Relaxed point defects in HfTe3O8 (Ia-3)

Each is one defect in a periodic cell, named by the atoms that it adds and removes. Nearby atoms may have rearranged, and its site needn't be the most stable one. Unless it was free, the lattice is the bulk crystal's, which may come from another functional.

N in place of one O atom (Hf4NO31Te12, charge +1), loosely relaxed in r2SCAN:
48
Lattice="5.6779 5.6779 -5.6779 5.6779 5.6779 5.6779 5.6779 -5.6779 -5.6779" pbc="T T T"
O 12.9 4.554 -6.376
O 9.696 0.988 -6.335
Hf 5.741 5.595 -5.705
Te 8.519 2.282 -5.644
Te 14.169 3.437 -5.561
O 15.408 4.728 -4.956
O 7.16 1.232 -4.92
O 12.062 1.622 -4.629
O 10.618 4.111 -4.615
O 5.931 -3.985 -4.339
O 4.297 0.744 -4.27
O 6.352 -1.249 -4.19
O 6.808 4.834 -4.091
N 7.342 -3.837 -3.971
O 10.358 -0.686 -4.023
O 12.413 6.369 -4.041
O 9.459 1.915 -3.779
O 13.255 3.803 -3.76
O 3.778 -2.118 -3.737
Te 11.302 2.841 -3.418
Te 5.515 -2.401 -3.005
Te 7.959 5.794 -2.937
Te 9.102 -0.048 -2.79
Te 3.287 0.169 -2.824
Te 13.645 5.723 -2.762
Te 5.865 2.871 -2.315
Te 11.333 8.496 -2.328
O 3.765 1.851 -1.969
O 7.659 3.683 -1.904
O 13.225 7.558 -1.887
O 4.705 -0.683 -1.791
O 6.774 6.345 -1.601
O 10.252 0.737 -1.513
O 12.515 4.954 -1.485
O 10.598 7.214 -1.187
O 6.418 1.581 -1.077
O 5.027 4.057 -1.14
O 12.055 9.716 -1.083
O 1.617 1.005 -0.869
O 9.9 4.397 -0.692
Te 2.752 2.295 -0.091
Te 8.523 3.306 -0.072
Hf 5.685 0.049 0.041
Hf 5.71 5.648 -0.009
Hf 11.313 5.716 0.014
O 4.052 1.155 0.655
O 7.336 4.539 0.679
O 3.794 3.788 3.774

N in place of one O atom (Hf4NO31Te12, charge +3), loosely relaxed in r2SCAN:
48
Lattice="5.6779 5.6779 -5.6779 5.6779 5.6779 5.6779 5.6779 -5.6779 -5.6779" pbc="T T T"
Te 10.719 2.511 -8.414
O 7.551 1.859 -7.538
O 12.968 4.571 -6.373
O 9.633 0.847 -6.256
Hf 11.386 5.667 -5.67
Te 8.504 2.202 -5.569
Te 14.228 3.39 -5.63
Hf 5.734 5.683 -5.65
O 7.133 1.132 -4.876
O 15.537 4.541 -4.935
O 12.036 1.665 -4.78
O 6.627 -1.542 -4.548
O 10.63 4.144 -4.528
O 5.136 -4.212 -4.282
O 7.027 4.963 -4.187
O 4.521 0.578 -4.142
O 12.454 6.408 -4.111
N 6.819 -2.512 -3.871
O 10.48 -0.643 -3.93
O 3.802 -2.013 -3.751
O 13.275 3.775 -3.786
O 9.456 1.892 -3.748
Te 11.405 2.83 -3.438
Te 3.352 -0.128 -2.884
Te 9.123 -0.001 -2.764
Te 13.624 5.703 -2.822
Te 8.047 5.475 -2.741
Te 5.688 2.77 -2.396
Te 11.36 8.609 -2.353
O 3.787 1.881 -2.05
O 7.68 3.724 -1.945
O 6.685 6.369 -1.766
O 4.593 -0.814 -1.639
O 12.444 4.937 -1.575
O 10.185 0.776 -1.434
O 6.409 1.52 -1.231
O 10.587 7.301 -1.207
O 5.038 3.964 -1.096
O 12.099 9.832 -1.147
O 1.575 1.224 -0.706
O 9.886 4.42 -0.702
Te 2.99 2.369 -0.324
Te 8.562 3.275 -0.061
Hf 11.283 5.833 -0.147
Hf 5.694 5.616 0.037
O 4.071 1.176 0.611
O 7.402 4.574 0.622
O 3.814 3.796 3.761

N in place of one O atom (Hf4NO31Te12, atomic moments summing to 0.7 μB), loosely relaxed in r2SCAN:
48
Lattice="5.6779 5.6779 -5.6779 5.6779 5.6779 5.6779 5.6779 -5.6779 -5.6779" pbc="T T T"
O 7.595 1.93 -7.567
O 9.796 1.135 -6.392
O 12.917 4.548 -6.39
Hf 5.687 0.01 -5.67
Te 8.514 2.319 -5.715
Te 14.201 3.395 -5.666
O 7.262 1.144 -4.97
O 15.432 4.637 -4.996
O 4.979 -4.067 -4.559
O 10.64 4.105 -4.569
O 6.386 -1.515 -4.478
O 12.055 1.573 -4.523
O 10.194 -0.724 -4.135
O 4.549 0.746 -4.126
O 6.801 4.985 -4.059
O 12.476 6.372 -4.07
N 7.523 -3.821 -3.823
O 9.457 1.916 -3.762
O 13.287 3.786 -3.776
Te 11.255 2.807 -3.365
Te 5.636 -2.798 -3.329
Te 13.676 5.583 -2.864
Te 9.065 -0.04 -2.812
Te 3.369 0.123 -2.813
Te 8.027 5.674 -2.803
Te 5.786 2.865 -2.312
Te 11.441 8.502 -2.295
O 9.433 -1.91 -1.922
O 3.8 1.924 -1.926
O 7.605 3.753 -1.887
O 4.539 -0.664 -1.572
O 10.324 0.682 -1.621
O 12.505 4.951 -1.548
O 6.88 6.394 -1.505
O 5.004 4.125 -1.162
O 10.659 7.237 -1.161
O 6.415 1.572 -1.112
O 12.059 9.757 -1.047
O 1.621 1.127 -0.701
O 9.791 4.546 -0.682
Hf 0.028 0.02 0.016
Hf 5.679 0.014 0.006
Te 2.867 2.356 -0.001
Hf 5.684 5.678 0.006
Te 8.546 3.371 0.087
O 4.161 1.202 0.72
O 7.234 4.54 0.736
O 9.433 3.795 1.909

N in place of one O atom (Hf4NO31Te12, charge +2, atomic moments summing to 0.7 μB), loosely relaxed in r2SCAN:
48
Lattice="5.6779 5.6779 -5.6779 5.6779 5.6779 5.6779 5.6779 -5.6779 -5.6779" pbc="T T T"
O 10.557 1.28 -9.919
Te 10.887 2.506 -8.564
O 7.63 1.894 -7.585
O 12.962 4.599 -6.355
O 9.651 0.852 -6.293
Te 8.557 2.245 -5.623
Te 14.171 3.343 -5.64
Hf 5.69 5.632 -5.631
Hf 11.368 5.688 -5.644
O 7.153 1.245 -4.92
O 15.546 4.409 -4.945
O 12.022 1.674 -4.8
O 6.618 -1.442 -4.604
O 10.627 4.173 -4.471
O 7.02 4.967 -4.184
O 4.549 0.658 -4.091
O 12.479 6.429 -4.117
N 6.93 -2.508 -3.951
O 10.479 -0.656 -3.961
O 3.915 -1.962 -3.798
O 9.48 1.89 -3.77
O 13.265 3.744 -3.809
Te 11.408 2.819 -3.431
Te 3.384 -0.114 -2.862
Te 9.115 -0.039 -2.798
Te 13.655 5.737 -2.824
Te 8.09 5.425 -2.749
Te 5.6 2.757 -2.381
Te 11.348 8.565 -2.33
O 3.728 1.886 -1.984
O 7.672 3.699 -1.95
O 6.749 6.359 -1.774
O 4.58 -0.765 -1.58
O 12.455 4.977 -1.605
O 10.163 0.723 -1.442
O 6.355 1.546 -1.193
O 10.648 7.26 -1.161
O 5.022 4.008 -1.113
O 12.096 9.809 -1.146
O 9.837 4.496 -0.743
O 1.501 1.238 -0.635
Te 2.901 2.383 -0.209
Te 8.577 3.299 -0.065
Hf 11.362 5.758 -0.058
Hf 5.699 5.62 0.009
O 7.392 4.565 0.63
O 4.02 1.176 0.678
O 3.806 3.768 3.743
